Relaxed structures: Fm-3m AgCl(111) on P63/mmc BN(0001)

4 cells of AgCl(111) on 9 of BN(0001), with [01-1] along [11-20]; the film is strained by −3.5% and −3.5% in the plane and +5.8% along its normal. The learned potential PET-MAD placed the film on the substrate, for up to three pairs of terminations. DFT then relaxed up to 6 Å on each side of the interface, with the rest of the substrate held and the rest of the film rigid, and the same atoms of each slab alone.

The interface (28 Ag, 54 B, 28 Cl and 54 N atoms), relaxed in r2SCAN+rVV10:
164
Lattice="7.5069 0 0 -3.7534 6.5011 0 0 0 56" pbc="T T F"
N 1.268 0.723 7.463
N 3.77 0.723 7.463
N 6.272 0.723 7.463
B 0.017 1.445 7.463
B 2.519 1.445 7.463
B 5.021 1.445 7.463
N 0.016 2.89 7.463
N 2.519 2.89 7.463
N 5.021 2.89 7.463
B -1.234 3.612 7.463
B 1.268 3.612 7.463
B 3.77 3.612 7.463
N -1.235 5.057 7.463
N 1.268 5.057 7.463
N 3.77 5.057 7.463
B -2.486 5.779 7.463
B 0.017 5.779 7.463
B 2.519 5.779 7.463
B 1.242 0.713 10.786
B 3.744 0.713 10.786
B 6.246 0.713 10.786
N -0.01 1.436 10.786
N 2.493 1.436 10.786
N 4.995 1.436 10.786
B -0.01 2.88 10.786
B 2.493 2.88 10.786
B 4.995 2.88 10.786
N -1.261 3.603 10.786
N 1.241 3.603 10.786
N 3.744 3.603 10.786
B -1.261 5.047 10.786
B 1.242 5.047 10.786
B 3.744 5.047 10.786
N -2.512 5.77 10.786
N -0.01 5.77 10.786
N 2.492 5.77 10.786
N 1.251 0.722 14.155
N 3.753 0.722 14.155
N 6.256 0.722 14.155
B 0 1.445 14.155
B 2.502 1.445 14.155
B 5.005 1.445 14.155
N 0 2.889 14.155
N 2.502 2.889 14.155
N 5.005 2.889 14.155
B -1.251 3.612 14.155
B 1.251 3.612 14.155
B 3.753 3.612 14.155
N -1.251 5.056 14.155
N 1.251 5.056 14.155
N 3.753 5.056 14.155
B -2.502 5.779 14.155
B 0 5.779 14.155
B 2.502 5.779 14.155
B 1.251 0.722 17.39
B 3.753 0.722 17.39
B 6.256 0.722 17.39
N 0 1.445 17.39
N 2.502 1.445 17.39
N 5.005 1.445 17.39
B 0 2.889 17.39
B 2.502 2.889 17.39
B 5.005 2.889 17.39
N -1.251 3.612 17.39
N 1.251 3.612 17.39
N 3.753 3.612 17.39
B -1.251 5.056 17.39
B 1.251 5.056 17.39
B 3.753 5.056 17.39
N -2.502 5.779 17.39
N 0 5.779 17.39
N 2.502 5.779 17.39
N 1.28 0.712 20.722
N 3.782 0.711 20.721
N 6.285 0.711 20.724
B 0.029 1.434 20.721
B 2.531 1.434 20.721
B 5.033 1.434 20.721
N 0.029 2.878 20.719
N 2.531 2.878 20.722
N 5.033 2.878 20.717
B -1.223 3.601 20.72
B 1.28 3.601 20.721
B 3.782 3.601 20.72
N -1.223 5.046 20.717
N 1.28 5.045 20.724
N 3.782 5.045 20.721
B -2.474 5.768 20.72
B 0.028 5.768 20.721
B 2.531 5.767 20.723
N -1.203 3.59 23.93
N 5.051 1.425 24.037
B 0.041 2.872 24.022
B 5.052 2.87 24.001
N 3.8 3.591 24.031
B -1.206 5.035 24.002
B 3.802 5.034 24.047
N -2.456 5.758 24.031
N 0.045 5.758 24.039
B 1.302 0.698 24.074
B 3.799 0.703 24.062
B 6.297 0.7 24.055
N 0.045 1.425 24.085
N 2.548 1.424 24.071
B 2.555 2.867 24.073
N 1.296 3.592 24.084
B 1.297 5.042 24.055
N 2.549 5.758 24.062
Ag -0.508 1.587 27.002
Cl -1.525 3.803 27.024
Ag 0.884 4.078 26.965
Cl 4.848 0.162 27.541
Cl 1.326 0.18 27.691
Cl 3.049 3.34 27.726
Ag 3.146 5.56 29.189
Ag 1.198 2.3 29.32
Ag 5.05 2.279 29.254
Ag -0.605 5.411 29.257
Cl -0.637 1.195 30.928
Cl -2.484 4.426 30.947
Cl 1.25 4.455 30.942
Cl 3.14 1.177 30.988
Ag 1.257 0.102 32.63
Ag 5.01 0.102 32.63
Ag -0.62 3.353 32.63
Ag 3.134 3.353 32.63
Cl 1.257 2.269 34.31
Cl 5.01 2.269 34.31
Cl -0.62 5.52 34.31
Cl 3.134 5.52 34.31
Ag -0.62 1.186 35.99
Ag 3.134 1.186 35.99
Ag -2.497 4.436 35.99
Ag 1.257 4.436 35.99
Cl 1.257 0.102 37.67
Cl 5.01 0.102 37.67
Cl -0.62 3.353 37.67
Cl 3.134 3.353 37.67
Ag 1.257 2.269 39.35
Ag 5.01 2.269 39.35
Ag -0.62 5.52 39.35
Ag 3.134 5.52 39.35
Cl -0.62 1.186 41.03
Cl 3.134 1.186 41.03
Cl -2.497 4.436 41.03
Cl 1.257 4.436 41.03
Ag 1.257 0.102 42.71
Ag 5.01 0.102 42.71
Ag -0.62 3.353 42.71
Ag 3.134 3.353 42.71
Cl 1.283 2.266 44.407
Cl 4.988 2.281 44.375
Cl -0.642 5.532 44.374
Cl 3.16 5.517 44.407
Ag -0.489 1.139 46.133
Ag 2.996 1.234 46.149
Ag 1.389 4.392 46.132
Ag 4.875 4.484 46.147
Cl 4.97 0.168 47.503
Cl -0.659 3.418 47.499
Ag 1.327 2.251 48.229
Ag 3.206 5.503 48.223
Cl 3.667 3.068 48.465
Cl -1.961 6.317 48.471

The strained slab of Fm-3m AgCl(111) alone (28 Ag and 28 Cl atoms), relaxed in r2SCAN+rVV10:
56
Lattice="7.5069 0 0 -3.7534 6.5011 0 0 0 35.84" pbc="T T F"
Cl -0.806 4.069 6.754
Ag 1.429 3.934 7.6
Ag -0.682 1.897 7.948
Cl 3.683 3.501 8.218
Cl 5.01 0.14 8.44
Cl 1.359 0.402 8.502
Ag -0.819 4.778 9.389
Ag 3.198 5.531 9.94
Ag 1.34 2.392 10.032
Ag 4.965 2.21 10.109
Cl 1.191 4.442 11.513
Cl -2.389 4.466 11.58
Cl -0.634 1.179 11.718
Cl 3.129 1.219 11.77
Ag 1.261 0.107 13.338
Ag 5.014 0.107 13.338
Ag -0.616 3.358 13.338
Ag 3.138 3.358 13.338
Cl 1.261 2.274 15.018
Cl 5.014 2.274 15.018
Cl -0.616 5.525 15.018
Cl 3.137 5.525 15.018
Ag -0.616 1.191 16.698
Ag 3.137 1.191 16.698
Ag -2.493 4.441 16.698
Ag 1.261 4.441 16.698
Cl 1.261 0.107 18.378
Cl 5.014 0.107 18.378
Cl -0.616 3.358 18.378
Cl 3.138 3.358 18.378
Ag 1.261 2.274 20.058
Ag 5.014 2.274 20.058
Ag -0.616 5.525 20.058
Ag 3.137 5.525 20.058
Cl -0.616 1.191 21.738
Cl 3.137 1.191 21.738
Cl -2.493 4.441 21.738
Cl 1.261 4.441 21.738
Ag 1.261 0.107 23.418
Ag 5.014 0.107 23.418
Ag -0.616 3.358 23.418
Ag 3.138 3.358 23.418
Cl 1.287 2.271 25.116
Cl 4.992 2.286 25.083
Cl -0.638 5.537 25.082
Cl 3.163 5.522 25.115
Ag -0.485 1.144 26.842
Ag 1.393 4.396 26.84
Ag 3 1.239 26.857
Ag 4.879 4.489 26.855
Cl 4.974 0.172 28.211
Cl -0.654 3.422 28.207
Ag 1.331 2.256 28.937
Ag 3.21 5.508 28.931
Cl 3.671 3.073 29.173
Cl -1.957 6.322 29.179
